Relaxed structures from a DFT study of an O vacancy near the interface of amorphous Al2O3 on bixbyite In2O3(001)

They can include metastable forms and reference structures, such as a clean host or a free molecule. Learned potentials proposed many of the starting structures, and made any amorphous part.

A reaction's end (Al44HIn48O137, charge +1), relaxed in r2SCAN:
230
Lattice="10.1571 0 0 0 10.1571 0 0 0 26.5713" pbc="T T T"
O 9.584 3.191 0.053
O 6.581 4.031 0.135
O 1.988 4.602 0.322
O 3.872 9.398 0.279
In 2.649 7.726 0.961
In 0.086 4.934 1.115
In 0.226 9.804 1.112
In 5.26 0.516 1.246
In 7.868 2.666 1.179
In 2.729 2.789 1.204
In 5.318 5.394 1.22
In 7.619 7.707 1.175
O 9.312 1.212 2.114
O 6.306 9.062 2.126
O 4.213 3.994 2.236
O 1.174 6.433 2.164
O 3.993 6.757 2.309
O 1.732 9.132 2.421
O 3.654 1.304 2.526
O 8.747 4.116 2.517
O 6.77 6.295 2.523
O 9.077 8.633 2.49
O 6.488 1.698 2.629
O 1.376 3.599 2.667
In 7.818 0.096 3.339
In 2.65 5.218 3.314
In 9.983 2.657 3.701
In 0.479 7.74 3.685
In 5.51 7.725 3.664
In 4.913 2.649 3.767
In 2.664 0.137 3.995
In 7.782 5.204 4.075
O 4 8.698 4.75
O 1.351 1.685 4.838
O 6.439 3.653 4.833
O 9.099 6.787 4.814
O 8.741 1.25 4.876
O 3.653 4.119 4.906
O 1.733 6.329 4.891
O 6.782 9.162 4.852
O 6.311 6.419 5.24
O 1.253 9.095 5.217
O 4.093 1.312 5.273
O 9.209 4.011 5.277
In 0.154 0.48 6.23
In 2.685 2.691 6.229
In 7.776 2.678 6.237
In 5.216 4.88 6.242
In 0.157 5.566 6.234
In 2.675 7.758 6.22
In 7.75 7.76 6.215
In 5.228 9.947 6.204
O 6.332 1.347 7.178
O 1.272 4.035 7.219
O 4.101 6.425 7.204
O 9.181 9.104 7.173
O 3.643 9.195 7.541
O 1.719 1.271 7.585
O 9.118 1.714 7.65
O 6.799 4.114 7.564
O 8.732 6.349 7.558
O 6.411 8.738 7.623
O 4.023 3.649 7.676
O 1.341 6.803 7.656
In 7.752 0.154 8.396
In 2.688 5.232 8.439
In 4.864 7.786 8.747
In 0.502 2.694 8.765
In 5.577 2.698 8.773
In 9.952 7.778 8.755
In 2.686 0.166 9.101
In 7.77 5.241 9.092
O 6.419 6.822 9.83
O 6.801 1.281 9.934
O 4.019 1.743 9.941
O 9.127 3.671 9.866
O 1.33 8.762 9.879
O 8.724 9.21 9.931
O 1.723 4.125 10.003
O 3.639 6.375 9.972
O 6.366 4.061 10.317
O 9.2 6.436 10.334
O 4.09 9.153 10.312
O 1.261 1.368 10.36
In 5.204 0.535 11.306
In 7.804 2.715 11.263
In 0.158 4.89 11.301
In 5.257 5.616 11.277
In 2.678 7.825 11.285
In 7.731 7.788 11.266
In 0.121 9.997 11.285
In 2.677 2.686 11.355
O 4.133 4.057 12.207
O 6.287 9.136 12.208
O 1.246 6.438 12.335
O 9.201 1.381 12.358
O 6.438 1.814 12.611
O 8.791 4.121 12.641
O 6.804 6.364 12.603
O 9.092 8.775 12.634
O 4.025 6.902 12.684
O 1.679 9.199 12.655
O 1.407 3.67 12.809
O 3.625 1.336 12.863
In 7.687 0.144 13.395
In 2.756 5.307 13.408
In 4.954 2.789 13.797
In 0.392 7.746 13.779
In 10.006 2.731 13.912
In 5.509 7.79 13.892
In 7.913 5.325 14.142
In 2.549 0.079 14.266
O 4.101 4.515 14.877
O 8.923 6.997 14.867
O 6.938 9.024 14.859
O 6.73 3.64 14.993
O 4.157 9.098 15
O 1.063 1.406 15.097
O 8.666 1.153 15.154
O 5.772 1.36 15.195
O 2.053 6.254 15.24
O 6.232 6.304 15.298
O 9.363 4.139 15.374
O 1.11 8.9 15.437
Al 7.268 2.08 15.737
Al 7.88 8.028 15.894
Al 10.084 0.17 16.05
Al 4.772 0.227 16.05
Al 5.87 4.776 16.089
Al 3.097 4.977 16.305
O 3.318 1.177 16.358
O 1.68 3.88 16.427
Al 1.654 7.369 16.618
Al 0.119 4.79 16.711
Al 1.879 2.086 16.775
O 9.065 9.038 16.831
O 4.622 4.071 17.174
O 0.143 6.507 17.214
O 7.378 4.926 17.299
O 6.985 7.711 17.403
O 0.491 1.12 17.511
O 7.382 2.147 17.504
O 3.038 6.279 17.549
O 5.672 10.064 17.503
O 1.323 8.537 17.991
Al 8.036 3.598 18.318
O 9.822 3.991 18.333
Al 9.716 8.077 18.265
Al 7.333 6.312 18.358
O 2.418 2.759 18.543
Al 5.804 8.539 18.478
Al 4.147 3.188 18.613
Al 6.602 0.927 18.663
O 4.109 8.293 18.896
Al 0.346 0.704 19.217
Al 3.832 6.428 19.209
O 5.828 6.523 19.247
Al 2.464 8.695 19.28
O 5.172 1.893 19.433
O 8.679 6.908 19.395
Al 1.097 3.577 19.459
O 9.467 9.465 19.544
O 7.008 4.018 19.677
O 4.197 4.59 19.676
O 6.657 9.518 19.663
O 1.913 0.105 19.867
O 7.791 1.482 19.978
O 2.219 7.158 20.064
O 0.242 2.201 20.205
H 2.386 0.776 20.468
Al 5.937 5.278 20.595
O 1.84 4.659 20.678
Al 8.101 9.883 20.719
Al 6.639 2.632 20.865
Al 4.393 1.008 20.957
Al 8.47 6.83 21.212
O 4.367 6.234 21.3
Al 1.518 6.303 21.409
Al 3.699 4.432 21.464
Al 9.367 2.306 21.678
O 5.471 3.873 21.718
O 7.224 5.749 21.722
O 3.881 9.393 21.714
O 5.918 1.181 21.821
O 7.824 8.402 21.811
O 9.975 6.171 21.921
O 9.177 0.555 22.041
O 7.87 3.074 22.062
Al 4.03 7.67 22.275
O 0.243 3.426 22.628
O 2.355 7.244 22.71
Al 3.016 0.1 23.042
O 1.497 1.036 22.971
O 2.962 4.202 23.021
Al 1.849 2.842 23.111
Al 6.939 4.233 23.109
Al 0.021 0.068 23.427
Al 9.936 5.014 23.382
Al 6.952 8.276 23.402
Al 5.85 1.178 23.576
O 5.237 7.73 23.571
O 0.12 8.549 23.926
O 4.18 0.925 24.081
O 6.951 9.982 24.066
O 6.23 2.755 24.188
O 8.433 4.69 24.158
O 6.112 5.371 24.181
O 7.985 7.344 24.45
O 0.93 5.827 24.466
Al 1.776 7.678 24.451
O 2.562 9.326 24.455
O 9.502 1.028 24.813
O 1.668 3.099 24.833
Al 4.878 6.368 24.939
Al 2.417 4.863 25.194
Al 7.5 5.765 25.303
O 3.151 6.76 25.309
Al 9.482 7.752 25.411
Al 7.963 0.314 25.453
Al 5.344 3.243 25.641
O 4.214 4.609 25.597
Al 3.238 0.4 25.684
Al 0.446 2.184 25.686
O 6.076 6.738 26.305
O 0.949 8.043 26.254
O 4.239 1.957 26.412
O 8.664 9.114 26.351
O 1.599 1.067 26.545
O 6.938 1.164 26.531
O 8.835 6.319 26.55

A reaction's end (Al44HIn48O137, charge +1), relaxed in r2SCAN:
230
Lattice="10.1571 0 0 0 10.1571 0 0 0 26.5713" pbc="T T T"
O 9.576 3.18 0.022
O 6.587 4.04 0.118
O 1.961 4.532 0.24
O 3.87 9.413 0.28
In 2.661 7.72 0.935
In 0.094 4.925 1.076
In 0.226 9.794 1.097
In 5.264 0.519 1.238
In 7.873 2.665 1.164
In 2.723 2.785 1.194
In 5.316 5.394 1.218
In 7.614 7.702 1.164
O 9.313 1.205 2.106
O 1.188 6.416 2.137
O 6.306 9.062 2.123
O 4.208 3.993 2.227
O 3.994 6.758 2.309
O 1.732 9.121 2.412
O 3.652 1.305 2.522
O 8.751 4.114 2.501
O 6.768 6.293 2.521
O 9.075 8.626 2.482
O 6.489 1.7 2.62
O 1.376 3.602 2.655
In 7.818 0.093 3.328
In 2.649 5.216 3.305
In 9.981 2.657 3.684
In 0.48 7.728 3.66
In 5.505 7.726 3.656
In 4.908 2.646 3.757
In 2.657 0.133 3.982
In 7.78 5.201 4.061
O 3.996 8.697 4.748
O 1.344 1.682 4.829
O 6.431 3.654 4.825
O 9.096 6.786 4.806
O 6.778 9.165 4.848
O 8.734 1.249 4.869
O 3.647 4.117 4.9
O 1.727 6.328 4.88
O 6.307 6.418 5.235
O 1.243 9.091 5.207
O 4.085 1.311 5.269
O 9.201 4.009 5.267
In 0.144 0.477 6.217
In 2.676 2.689 6.218
In 7.767 2.677 6.224
In 5.208 4.881 6.231
In 0.148 5.567 6.221
In 2.664 7.759 6.21
In 7.743 7.761 6.204
In 5.219 9.945 6.196
O 6.321 1.347 7.177
O 1.26 4.034 7.207
O 4.091 6.425 7.199
O 9.171 9.105 7.174
O 3.63 9.194 7.539
O 1.704 1.27 7.579
O 9.103 1.713 7.644
O 6.787 4.111 7.557
O 8.721 6.349 7.554
O 1.329 6.805 7.648
O 6.401 8.736 7.621
O 4.011 3.65 7.669
In 7.738 0.155 8.391
In 2.675 5.233 8.426
In 4.849 7.788 8.742
In 9.938 7.776 8.748
In 0.484 2.695 8.752
In 5.561 2.697 8.763
In 2.666 0.161 9.094
In 7.751 5.244 9.083
O 6.4 6.827 9.837
O 6.781 1.278 9.939
O 4.001 1.737 9.928
O 9.105 3.666 9.868
O 1.31 8.757 9.882
O 8.706 9.213 9.934
O 1.702 4.129 9.982
O 3.62 6.377 9.97
O 6.351 4.067 10.307
O 9.176 6.438 10.331
O 4.072 9.151 10.316
O 1.238 1.363 10.354
In 5.181 0.539 11.306
In 2.662 2.688 11.33
In 7.77 2.719 11.262
In 0.128 4.886 11.283
In 5.238 5.619 11.276
In 2.661 7.818 11.283
In 7.712 7.798 11.265
In 0.097 9.997 11.284
O 4.119 4.055 12.173
O 6.263 9.144 12.227
O 1.206 6.437 12.345
O 9.168 1.381 12.369
O 6.409 1.829 12.627
O 8.745 4.132 12.648
O 6.788 6.385 12.612
O 9.072 8.777 12.648
O 1.346 3.655 12.749
O 3.999 6.894 12.701
O 1.653 9.185 12.651
O 3.606 1.324 12.845
In 7.66 0.151 13.406
In 2.701 5.284 13.375
In 4.911 2.788 13.817
In 0.374 7.75 13.8
In 9.962 2.754 13.893
In 5.493 7.793 13.907
In 7.897 5.351 14.139
In 2.543 0.066 14.228
O 3.773 4.265 14.824
O 8.904 7.012 14.914
O 6.94 9.019 14.882
O 4.135 9.109 15.017
O 1.073 1.445 15.068
O 6.749 3.64 15.057
O 8.671 1.165 15.189
O 5.765 1.34 15.197
O 6.119 6.229 15.263
O 2.05 6.277 15.27
O 9.432 4.195 15.374
O 1.093 8.942 15.439
Al 7.245 2.057 15.768
Al 7.935 8.103 15.941
Al 4.752 0.231 16.076
Al 10.095 0.196 16.072
Al 6.058 4.801 16.224
Al 3.079 5.015 16.288
O 3.337 1.235 16.392
Al 1.857 2.092 16.64
O 1.687 3.897 16.674
Al 1.687 7.39 16.672
Al 0.093 4.825 16.785
O 9.095 9.087 16.901
O 4.661 4.193 17.109
O 0.158 6.552 17.271
O 7.472 4.943 17.378
O 7.005 7.684 17.384
O 0.55 1.172 17.51
O 7.3 2.156 17.533
O 5.628 10.034 17.534
O 3.013 6.295 17.581
O 1.39 8.603 18.019
Al 9.794 8.124 18.329
Al 8.006 3.543 18.422
O 9.777 4.021 18.404
Al 7.417 6.356 18.419
Al 5.827 8.488 18.513
Al 4.257 3.359 18.559
Al 6.498 0.92 18.707
O 2.549 2.767 18.838
O 4.13 8.27 18.921
Al 0.508 0.721 19.227
Al 3.756 6.482 19.272
O 5.919 6.589 19.299
Al 2.536 8.809 19.343
O 5.011 1.952 19.426
O 8.741 6.973 19.446
Al 1.056 3.656 19.504
O 6.73 9.5 19.637
O 9.588 9.522 19.598
O 6.878 3.995 19.681
O 4.205 4.695 19.665
O 2.179 0.309 19.781
O 7.703 1.52 19.979
O 2.172 7.278 20.114
O 0.233 2.216 20.195
Al 3.176 1.709 20.309
Al 5.886 5.316 20.62
O 1.803 4.778 20.654
Al 8.14 9.895 20.708
Al 6.473 2.603 20.877
O 4.33 6.27 21.299
Al 8.458 6.845 21.258
Al 1.492 6.38 21.45
H 5.298 0.369 21.505
Al 3.626 4.403 21.49
Al 9.301 2.315 21.659
O 5.403 3.887 21.747
O 7.219 5.731 21.722
O 7.812 8.421 21.826
O 3.83 9.356 21.767
O 5.874 1.081 21.855
O 9.155 0.57 22.039
O 7.769 3.025 22.048
O 9.956 6.191 21.959
Al 4.001 7.68 22.309
O 0.211 3.427 22.577
O 2.333 7.253 22.767
O 1.516 0.992 22.884
Al 1.868 2.839 22.988
Al 3.014 0.038 23.058
Al 6.915 4.226 23.104
O 2.861 4.362 23.079
Al 0.034 0.065 23.404
Al 9.929 5.002 23.391
Al 6.938 8.268 23.42
Al 5.806 1.151 23.632
O 5.229 7.715 23.593
O 0.103 8.549 23.923
O 4.129 0.94 24.078
O 8.416 4.66 24.146
O 6.924 9.968 24.093
O 6.199 2.74 24.181
O 6.1 5.359 24.186
O 7.976 7.317 24.444
O 0.881 5.834 24.502
Al 1.759 7.681 24.486
O 2.521 9.339 24.504
O 1.664 3.035 24.736
O 9.511 1.015 24.795
Al 4.864 6.361 24.947
Al 2.409 4.812 25.097
Al 7.489 5.736 25.307
O 3.143 6.774 25.34
Al 7.974 0.308 25.449
Al 9.471 7.731 25.399
Al 5.337 3.254 25.639
O 4.203 4.609 25.587
Al 3.215 0.418 25.694
Al 0.453 2.183 25.654
O 6.068 6.734 26.308
O 0.925 8.043 26.267
O 8.654 9.099 26.343
O 4.247 1.961 26.411
O 6.947 1.163 26.522
O 8.823 6.304 26.549
O 1.595 1.081 26.554

A reaction's end (Al44HIn48O137, charge +1), relaxed in r2SCAN:
230
Lattice="10.1571 0 0 0 10.1571 0 0 0 26.5713" pbc="T T T"
O 9.604 3.2 0.022
O 6.603 4.058 0.122
O 1.989 4.582 0.26
O 3.884 9.412 0.312
In 2.654 7.734 0.956
In 0.106 4.945 1.083
In 0.228 9.813 1.106
In 7.889 2.683 1.164
In 2.733 2.809 1.2
In 5.316 5.411 1.202
In 7.619 7.718 1.17
In 5.274 0.534 1.259
O 9.317 1.224 2.108
O 6.316 9.075 2.131
O 4.222 4.01 2.231
O 1.189 6.433 2.152
O 3.998 6.769 2.309
O 1.732 9.139 2.42
O 3.657 1.321 2.53
O 8.763 4.131 2.501
O 6.77 6.304 2.515
O 9.08 8.641 2.487
O 6.501 1.717 2.626
O 1.383 3.617 2.656
In 7.825 0.106 3.337
In 2.659 5.229 3.313
In 9.99 2.67 3.69
In 0.482 7.743 3.673
In 5.512 7.734 3.66
In 4.916 2.66 3.764
In 2.666 0.144 3.99
In 7.784 5.21 4.061
O 4.001 8.704 4.749
O 1.351 1.693 4.832
O 6.441 3.663 4.83
O 9.1 6.793 4.808
O 8.745 1.259 4.872
O 3.654 4.125 4.904
O 1.732 6.336 4.886
O 6.785 9.172 4.852
O 6.312 6.424 5.235
O 1.252 9.101 5.213
O 4.095 1.319 5.273
O 9.207 4.017 5.268
In 0.151 0.484 6.223
In 2.684 2.694 6.225
In 7.775 2.683 6.23
In 5.216 4.886 6.238
In 0.154 5.571 6.226
In 2.671 7.763 6.215
In 7.748 7.765 6.209
In 5.226 9.95 6.201
O 6.33 1.35 7.178
O 1.266 4.037 7.212
O 4.097 6.427 7.201
O 9.178 9.108 7.173
O 3.638 9.197 7.54
O 1.713 1.274 7.581
O 9.111 1.717 7.647
O 6.794 4.113 7.562
O 8.726 6.35 7.556
O 6.406 8.738 7.623
O 4.019 3.652 7.674
O 1.335 6.806 7.651
In 7.746 0.156 8.393
In 2.68 5.233 8.433
In 4.857 7.787 8.745
In 0.493 2.696 8.758
In 5.568 2.696 8.769
In 9.943 7.776 8.752
In 2.674 0.161 9.097
In 7.762 5.24 9.088
O 6.407 6.818 9.834
O 6.788 1.275 9.939
O 4.008 1.734 9.935
O 9.114 3.664 9.87
O 1.318 8.756 9.879
O 8.711 9.207 9.932
O 1.71 4.125 9.993
O 3.628 6.374 9.97
O 6.359 4.06 10.312
O 9.186 6.433 10.335
O 4.077 9.147 10.313
O 1.246 1.363 10.355
In 5.188 0.529 11.307
In 2.666 2.68 11.342
In 7.783 2.711 11.266
In 0.138 4.881 11.296
In 5.244 5.61 11.276
In 2.668 7.815 11.284
In 7.713 7.786 11.265
In 0.105 9.995 11.281
O 4.125 4.043 12.183
O 6.266 9.129 12.22
O 1.227 6.426 12.341
O 9.18 1.374 12.367
O 6.419 1.811 12.623
O 8.759 4.12 12.648
O 6.791 6.366 12.612
O 9.073 8.771 12.635
O 1.661 9.187 12.646
O 4.01 6.886 12.69
O 1.373 3.654 12.782
O 3.607 1.319 12.858
In 7.665 0.135 13.396
In 2.733 5.28 13.394
In 4.927 2.773 13.81
In 0.371 7.739 13.771
In 9.979 2.735 13.905
In 5.495 7.767 13.91
In 7.884 5.319 14.151
In 2.535 0.061 14.251
O 3.945 4.367 14.849
O 8.908 6.992 14.886
O 6.936 9.002 14.869
O 6.73 3.603 15.041
O 4.132 9.078 15.014
O 1.063 1.423 15.094
O 8.657 1.135 15.173
O 5.748 1.321 15.203
O 6.142 6.215 15.282
O 2.077 6.258 15.251
O 9.377 4.157 15.37
O 1.079 8.911 15.416
Al 7.239 2.03 15.764
Al 7.929 8.069 15.914
Al 4.745 0.201 16.072
Al 10.085 0.177 16.055
Al 5.956 4.74 16.184
Al 3.093 4.975 16.304
O 3.298 1.155 16.4
O 1.666 3.891 16.509
Al 1.667 7.351 16.62
Al 1.86 2.094 16.729
Al 0.095 4.788 16.741
O 9.081 9.058 16.883
O 4.63 4.074 17.17
O 0.146 6.51 17.23
O 7.425 4.899 17.34
O 7.005 7.666 17.367
O 0.483 1.145 17.511
O 7.336 2.115 17.533
O 5.646 10.021 17.521
O 3.027 6.258 17.584
O 1.363 8.547 17.954
Al 9.772 8.079 18.291
Al 8.027 3.541 18.369
O 9.805 3.981 18.364
Al 7.395 6.312 18.37
Al 5.838 8.48 18.477
O 2.436 2.705 18.587
Al 4.163 3.205 18.618
Al 6.546 0.889 18.704
O 4.143 8.26 18.913
Al 0.397 0.727 19.223
H 2.555 1.087 19.154
O 5.882 6.518 19.237
Al 2.514 8.745 19.229
Al 3.814 6.43 19.257
O 5.064 1.843 19.446
O 8.721 6.933 19.407
Al 1.092 3.589 19.476
O 2.156 0.3 19.614
O 6.751 9.457 19.62
O 9.594 9.466 19.606
O 6.96 3.971 19.691
O 4.209 4.591 19.688
O 7.745 1.465 19.998
O 2.173 7.266 20.089
O 0.237 2.202 20.214
O 1.84 4.713 20.639
Al 5.927 5.289 20.594
Al 8.144 9.873 20.713
Al 6.624 2.619 20.911
Al 4.202 1.208 21.06
O 4.338 6.301 21.231
Al 8.492 6.837 21.226
Al 1.538 6.343 21.43
Al 3.677 4.369 21.483
Al 9.384 2.311 21.712
O 7.241 5.748 21.697
O 3.768 9.522 21.707
O 5.808 1.225 21.829
O 5.473 3.916 21.754
O 7.847 8.41 21.815
O 9.992 6.179 21.933
O 9.165 0.562 22.048
O 7.873 3.066 22.08
Al 4.011 7.746 22.22
O 0.278 3.433 22.619
O 2.358 7.316 22.721
O 1.476 1.009 22.956
Al 1.931 2.839 23.031
Al 2.961 0.072 23.133
Al 6.941 4.253 23.107
O 2.898 4.383 23.06
Al 0.008 0.064 23.431
Al 9.957 5.014 23.385
Al 6.951 8.298 23.393
O 5.224 7.779 23.514
Al 5.823 1.188 23.586
O 0.115 8.55 23.933
O 4.163 0.912 24.114
O 8.438 4.707 24.147
O 6.95 10.007 24.055
O 6.216 2.769 24.187
O 6.12 5.414 24.156
O 7.973 7.365 24.45
O 0.923 5.848 24.477
Al 1.768 7.673 24.474
O 2.531 9.331 24.545
O 9.508 1.036 24.812
O 1.725 3.055 24.774
Al 4.875 6.387 24.92
Al 2.443 4.842 25.118
Al 7.497 5.779 25.298
O 3.159 6.773 25.309
Al 7.963 0.333 25.448
Al 9.473 7.761 25.412
O 4.237 4.62 25.588
Al 3.237 0.419 25.733
Al 0.478 2.196 25.655
Al 5.358 3.249 25.655
O 6.069 6.761 26.293
O 0.932 8.043 26.274
O 8.655 9.13 26.349
O 4.253 1.97 26.429
O 6.939 1.19 26.522
O 8.829 6.33 26.544
O 1.606 1.087 26.562

A reaction's end (Al44HIn48O137, charge +1), relaxed in r2SCAN:
230
Lattice="10.1571 0 0 0 10.1571 0 0 0 26.5713" pbc="T T T"
O 9.535 3.2 0.042
O 6.518 3.995 0.144
O 1.948 4.569 0.294
O 3.842 9.4 0.314
In 2.616 7.723 0.961
In 0.055 4.939 1.101
In 0.183 9.799 1.106
In 7.833 2.663 1.18
In 2.693 2.79 1.227
In 5.297 5.389 1.214
In 7.584 7.71 1.157
In 5.239 0.517 1.259
O 9.282 1.213 2.111
O 6.285 9.061 2.127
O 4.184 3.997 2.238
O 1.153 6.426 2.155
O 3.972 6.756 2.304
O 1.697 9.134 2.419
O 3.629 1.308 2.536
O 8.722 4.119 2.509
O 6.748 6.295 2.511
O 9.048 8.625 2.474
O 6.464 1.693 2.634
O 1.346 3.61 2.671
In 7.799 0.093 3.342
In 2.631 5.221 3.319
In 9.959 2.659 3.702
In 0.458 7.741 3.678
In 5.49 7.723 3.664
In 4.892 2.653 3.773
In 2.642 0.135 3.998
In 7.764 5.208 4.071
O 3.984 8.7 4.748
O 1.333 1.688 4.837
O 6.423 3.654 4.832
O 9.082 6.79 4.811
O 8.723 1.25 4.876
O 3.636 4.122 4.909
O 1.714 6.336 4.887
O 6.765 9.161 4.852
O 6.298 6.42 5.236
O 1.235 9.095 5.216
O 4.077 1.312 5.277
O 9.191 4.016 5.273
In 0.141 0.484 6.233
In 2.672 2.692 6.233
In 7.763 2.681 6.239
In 5.205 4.881 6.244
In 0.143 5.568 6.234
In 2.662 7.761 6.221
In 7.738 7.762 6.217
In 5.216 9.95 6.207
O 6.322 1.349 7.182
O 1.261 4.038 7.215
O 4.092 6.428 7.201
O 9.17 9.106 7.176
O 3.633 9.195 7.541
O 1.709 1.27 7.586
O 9.107 1.719 7.65
O 6.791 4.119 7.563
O 8.724 6.353 7.558
O 6.402 8.741 7.625
O 4.015 3.65 7.678
O 1.331 6.805 7.654
In 7.744 0.157 8.402
In 2.68 5.236 8.439
In 4.859 7.786 8.75
In 0.495 2.696 8.767
In 5.572 2.703 8.779
In 9.948 7.783 8.76
In 2.682 0.165 9.103
In 7.768 5.246 9.094
O 6.419 6.83 9.838
O 6.8 1.285 9.941
O 4.018 1.736 9.934
O 9.124 3.672 9.872
O 1.33 8.76 9.885
O 8.723 9.216 9.937
O 1.717 4.127 9.993
O 3.638 6.379 9.971
O 6.373 4.068 10.314
O 9.197 6.438 10.335
O 4.094 9.155 10.314
O 1.258 1.368 10.36
In 5.205 0.537 11.314
In 2.684 2.688 11.345
In 7.803 2.721 11.273
In 0.153 4.89 11.301
In 5.263 5.621 11.282
In 2.687 7.826 11.291
In 7.733 7.797 11.274
In 0.123 10.001 11.294
O 4.144 4.05 12.172
O 6.29 9.143 12.23
O 1.248 6.438 12.337
O 9.2 1.384 12.377
O 6.439 1.825 12.619
O 6.818 6.376 12.616
O 9.101 8.774 12.644
O 8.783 4.127 12.656
O 4.038 6.899 12.689
O 1.69 9.203 12.656
O 1.39 3.663 12.778
O 3.637 1.33 12.854
In 7.69 0.151 13.41
In 2.754 5.289 13.382
In 4.955 2.781 13.819
In 0.414 7.753 13.784
In 10.013 2.745 13.925
In 5.524 7.775 13.921
In 7.914 5.336 14.156
In 2.567 0.089 14.26
O 3.957 4.369 14.827
O 8.958 6.997 14.905
O 6.985 8.999 14.872
O 4.167 9.098 15.015
O 1.103 1.444 15.111
O 6.765 3.611 15.052
O 8.713 1.144 15.191
O 5.827 1.312 15.178
O 2.116 6.295 15.234
O 6.163 6.21 15.274
O 9.396 4.176 15.383
O 1.126 8.928 15.432
Al 7.297 2.044 15.762
Al 7.997 8.095 15.921
Al 4.793 0.228 16.055
Al 10.154 0.201 16.096
Al 6.004 4.751 16.197
O 3.381 1.238 16.345
Al 3.126 4.994 16.281
O 1.688 3.924 16.467
Al 1.732 7.385 16.617
Al 0.131 4.816 16.745
Al 1.927 2.127 16.759
O 9.135 9.077 16.911
O 4.665 4.091 17.151
O 0.218 6.539 17.252
O 7.039 7.657 17.341
O 7.467 4.904 17.357
O 0.623 1.116 17.549
O 7.399 2.11 17.535
O 5.683 10.024 17.505
O 3.098 6.289 17.553
O 1.459 8.585 17.965
Al 9.862 8.123 18.314
Al 8.056 3.541 18.379
O 9.826 4.002 18.378
Al 7.451 6.331 18.363
Al 5.894 8.488 18.439
O 2.441 2.801 18.552
Al 4.17 3.196 18.573
Al 6.614 0.886 18.676
O 4.232 8.242 18.959
Al 3.876 6.413 19.226
O 5.932 6.476 19.232
Al 0.762 0.706 19.277
Al 2.598 8.736 19.261
O 5.069 1.811 19.367
O 8.762 6.969 19.406
Al 1.113 3.592 19.468
O 6.866 9.442 19.551
O 9.769 9.502 19.625
O 6.951 3.9 19.689
O 4.222 4.576 19.667
O 2.468 0.256 19.756
O 7.76 1.451 20.048
O 2.229 7.226 20.069
O 0.321 2.175 20.22
Al 5.96 5.228 20.564
Al 4.036 0.874 20.693
O 1.856 4.703 20.662
Al 8.255 9.853 20.661
Al 6.501 2.543 20.898
O 4.358 6.259 21.244
Al 8.48 6.829 21.214
H 3.203 2.208 21.356
Al 1.515 6.342 21.392
Al 3.676 4.439 21.457
Al 9.29 2.276 21.605
O 5.568 1.174 21.725
O 5.429 3.889 21.734
O 7.258 5.703 21.676
O 7.845 8.405 21.785
O 3.748 9.439 21.753
O 9.982 6.175 21.918
O 9.195 0.54 22.035
O 7.766 2.963 22.096
Al 3.997 7.686 22.231
O 0.178 3.41 22.571
O 2.346 7.251 22.723
O 1.523 1.015 22.936
O 2.908 4.207 23.011
Al 1.787 2.841 23.075
Al 6.895 4.198 23.103
Al 2.96 0.006 23.159
Al 0.019 0.074 23.422
Al 9.914 5 23.358
Al 6.923 8.311 23.353
Al 5.728 1.181 23.482
O 5.207 7.754 23.519
O 0.104 8.55 23.919
O 6.893 10.027 23.991
O 4.096 0.925 24.105
O 8.401 4.692 24.13
O 6.087 5.388 24.14
O 6.144 2.732 24.162
O 7.945 7.378 24.415
O 0.908 5.809 24.451
Al 1.734 7.637 24.473
O 2.497 9.297 24.564
O 9.475 1.032 24.793
O 1.603 3.084 24.796
Al 4.84 6.347 24.922
Al 2.387 4.828 25.164
Al 7.472 5.799 25.25
O 3.123 6.748 25.321
Al 7.901 0.343 25.402
Al 9.432 7.783 25.398
Al 5.299 3.207 25.643
O 4.183 4.587 25.555
Al 3.192 0.414 25.742
Al 0.402 2.188 25.687
O 6.042 6.727 26.28
O 0.888 8.02 26.269
O 8.605 9.141 26.32
O 4.188 1.947 26.43
O 6.892 1.172 26.513
O 8.791 6.332 26.516
O 1.552 1.077 26.559
